Relaxed structures from a DFT study of the reaction H2Se(g) → SeH* + H* (dissociative adsorption) at two bonded surface atoms (bare Si and bare Si) on otherwise H-covered Si(110)

They can include metastable forms and reference structures, such as a clean host or a free molecule. Learned potentials proposed many of the starting structures, and made any amorphous part.

A slab (H24SeSi60), relaxed in r2SCAN+rVV10 with the first 24 atoms held:
85
Lattice="11.5311 0 0 0 10.8716 0 0 0 25" pbc="T T F"
H 0 0.499 6
H 3.844 0.499 6
H 7.687 0.499 6
H 1.922 3.578 6
H 5.766 3.578 6
H 9.609 3.578 6
H 0 5.934 6
H 3.844 5.934 6
H 7.687 5.934 6
H 1.922 9.014 6
H 5.766 9.014 6
H 9.609 9.014 6
Si 0 1.359 7.217
Si 3.844 1.359 7.217
Si 7.687 1.359 7.217
Si 1.922 2.718 7.217
Si 5.766 2.718 7.217
Si 9.609 2.718 7.217
Si 0 6.795 7.217
Si 3.844 6.795 7.217
Si 7.687 6.795 7.217
Si 1.922 8.154 7.217
Si 5.766 8.154 7.217
Si 9.609 8.154 7.217
Si 7.685 0.002 9.129
Si 1.924 4.079 9.127
Si 5.765 4.071 9.137
Si 9.607 4.077 9.13
Si -0.001 5.434 9.128
Si 3.847 5.434 9.13
Si 7.684 5.434 9.128
Si 1.922 9.513 9.13
Si 5.767 9.514 9.129
Si 9.605 9.515 9.129
Si -0.001 10.869 9.128
Si 3.844 10.869 9.13
Si 3.853 1.362 11.047
Si 7.677 1.357 11.048
Si 11.529 1.361 11.043
Si 1.924 2.715 11.042
Si 9.602 2.71 11.044
Si 11.523 6.804 11.039
Si 1.925 8.15 11.048
Si 5.769 8.151 11.046
Si 9.601 8.158 11.048
Si 5.767 2.733 11.073
Si 3.85 6.793 11.051
Si 7.687 6.786 11.052
Si 1.918 4.111 12.934
Si 11.508 5.43 12.943
Si 7.687 0.029 12.988
Si 11.525 0.001 12.962
Si 5.762 4.019 13.048
Si 9.599 4.058 12.968
Si 3.871 5.425 12.962
Si 7.669 5.405 12.958
Si 1.915 9.52 12.964
Si 5.784 9.516 12.964
Si 9.596 9.522 12.966
Si 3.852 10.86 12.974
Si 3.979 1.612 14.675
Si 1.921 2.741 14.833
Si 1.904 8.102 14.836
Si 5.787 8.104 14.847
Si 0.005 1.376 14.863
Si 7.585 1.436 14.87
Si 9.582 2.689 14.884
Si 3.845 6.788 14.879
Si 7.706 6.766 14.868
Si 11.506 6.779 14.859
Si 9.602 8.144 14.867
Si 5.806 2.975 15.174
H 0.058 0.503 16.081
H 7.643 0.523 16.063
H 1.961 3.59 16.065
H 9.619 3.581 16.084
H 3.83 5.94 16.108
H 7.706 5.923 16.1
H 11.524 5.913 16.078
H 1.858 8.956 16.081
H 5.833 8.961 16.087
H 9.607 8.999 16.095
H 2.852 10.209 16.482
H 4.952 10.364 16.594
Se 3.819 0.418 16.852

A slab (H24SeSi60), relaxed in r2SCAN+rVV10 with the first 24 atoms held:
85
Lattice="11.5311 0 0 0 10.8716 0 0 0 25" pbc="T T F"
H 0 0.499 6
H 3.844 0.499 6
H 7.687 0.499 6
H 1.922 3.578 6
H 5.766 3.578 6
H 9.609 3.578 6
H 0 5.934 6
H 3.844 5.934 6
H 7.687 5.934 6
H 1.922 9.014 6
H 5.766 9.014 6
H 9.609 9.014 6
Si 0 1.359 7.217
Si 3.844 1.359 7.217
Si 7.687 1.359 7.217
Si 1.922 2.718 7.217
Si 5.766 2.718 7.217
Si 9.609 2.718 7.217
Si 0 6.795 7.217
Si 3.844 6.795 7.217
Si 7.687 6.795 7.217
Si 1.922 8.154 7.217
Si 5.766 8.154 7.217
Si 9.609 8.154 7.217
Si 7.686 0.003 9.13
Si 1.924 4.079 9.127
Si 5.765 4.071 9.137
Si 9.608 4.077 9.13
Si 3.847 5.434 9.129
Si 7.684 5.433 9.128
Si 11.53 5.434 9.128
Si 1.922 9.513 9.13
Si 5.768 9.515 9.128
Si 9.605 9.515 9.129
Si -0.001 10.869 9.129
Si 3.844 10.87 9.131
Si 3.853 1.365 11.048
Si 7.68 1.359 11.049
Si 11.53 1.361 11.043
Si 1.923 2.717 11.044
Si 9.605 2.715 11.047
Si 3.849 6.791 11.05
Si 11.524 6.801 11.041
Si 1.924 8.148 11.044
Si 5.768 8.15 11.042
Si 9.602 8.156 11.048
Si 5.769 2.733 11.074
Si 7.687 6.785 11.052
Si 1.919 4.11 12.94
Si 7.688 0.028 12.986
Si 11.525 0 12.96
Si 5.764 4.019 13.048
Si 9.605 4.064 12.972
Si 3.872 5.424 12.962
Si 7.671 5.406 12.96
Si 11.514 5.44 12.954
Si 1.912 9.514 12.96
Si 5.784 9.517 12.958
Si 9.597 9.521 12.965
Si 3.845 10.853 12.968
Si 3.967 1.593 14.677
Si 1.916 2.731 14.835
Si 5.789 8.098 14.834
Si 7.586 1.431 14.869
Si 11.529 1.371 14.864
Si 9.58 2.69 14.882
Si 3.842 6.79 14.875
Si 7.714 6.769 14.87
Si 11.523 6.797 14.87
Si 1.919 8.131 14.856
Si 9.609 8.149 14.871
Si 5.795 2.956 15.169
H 0.046 0.5 16.082
H 7.646 0.519 16.063
H 1.962 3.578 16.068
H 9.617 3.578 16.086
H 0.001 5.927 16.086
H 3.838 5.944 16.106
H 7.704 5.926 16.102
H 1.908 9.003 16.077
H 5.824 8.969 16.073
H 9.601 9.009 16.094
H 4.801 10.12 16.49
Se 3.755 0.27 16.814
H 4.753 1.155 17.45

A slab (H24SeSi60), relaxed in r2SCAN+rVV10 with the first 24 atoms held:
85
Lattice="11.5311 0 0 0 10.8716 0 0 0 25" pbc="T T F"
H 0 0.499 6
H 3.844 0.499 6
H 7.687 0.499 6
H 1.922 3.578 6
H 5.766 3.578 6
H 9.609 3.578 6
H 0 5.934 6
H 3.844 5.934 6
H 7.687 5.934 6
H 1.922 9.014 6
H 5.766 9.014 6
H 9.609 9.014 6
Si 0 1.359 7.217
Si 3.844 1.359 7.217
Si 7.687 1.359 7.217
Si 1.922 2.718 7.217
Si 5.766 2.718 7.217
Si 9.609 2.718 7.217
Si 0 6.795 7.217
Si 3.844 6.795 7.217
Si 7.687 6.795 7.217
Si 1.922 8.154 7.217
Si 5.766 8.154 7.217
Si 9.609 8.154 7.217
Si 0.001 0 9.13
Si 3.843 0.005 9.137
Si 1.923 4.074 9.13
Si 5.764 4.08 9.13
Si 9.61 4.08 9.129
Si 0.005 5.434 9.129
Si 3.84 5.435 9.129
Si 7.686 5.435 9.13
Si 1.924 9.515 9.129
Si 5.76 9.514 9.129
Si 9.61 9.515 9.128
Si 7.684 10.869 9.126
Si 0.005 1.362 11.048
Si 7.685 1.36 11.041
Si 1.928 2.719 11.05
Si 5.755 2.712 11.047
Si 9.61 2.714 11.043
Si 0.009 6.791 11.049
Si 3.836 6.798 11.044
Si 7.682 6.801 11.045
Si 9.617 8.143 11.038
Si 5.756 8.156 11.049
Si 3.839 1.345 11.074
Si 1.922 8.167 11.056
Si 9.631 9.504 12.949
Si 7.692 10.825 12.925
Si 0.006 0.011 12.972
Si 1.92 4.049 12.988
Si 5.752 4.102 12.965
Si 9.61 4.08 12.958
Si 0.01 5.427 12.968
Si 3.818 5.441 12.964
Si 7.691 5.435 12.963
Si 1.942 9.541 12.97
Si 5.735 9.521 12.963
Si 3.849 0.064 13.053
Si 5.634 2.475 14.655
Si 7.681 1.332 14.812
Si 0.021 1.384 14.884
Si 2.011 2.648 14.875
Si 9.597 2.697 14.853
Si 0.004 6.802 14.871
Si 3.826 6.825 14.865
Si 7.689 6.827 14.852
Si 1.908 8.169 14.876
Si 5.758 8.156 14.875
Si 9.62 8.152 14.866
Si 3.807 1.123 15.182
H 7.624 0.504 16.059
H 11.51 0.498 16.089
H 1.944 3.559 16.067
H 9.534 3.562 16.081
H 0.001 5.938 16.093
H 3.807 5.955 16.083
H 7.707 5.965 16.08
H 1.9 9.017 16.106
H 5.776 9.008 16.102
H 9.608 9.027 16.079
Se 5.84 3.79 16.832
H 7.31 3.73 16.942
H 5.679 2.527 17.578
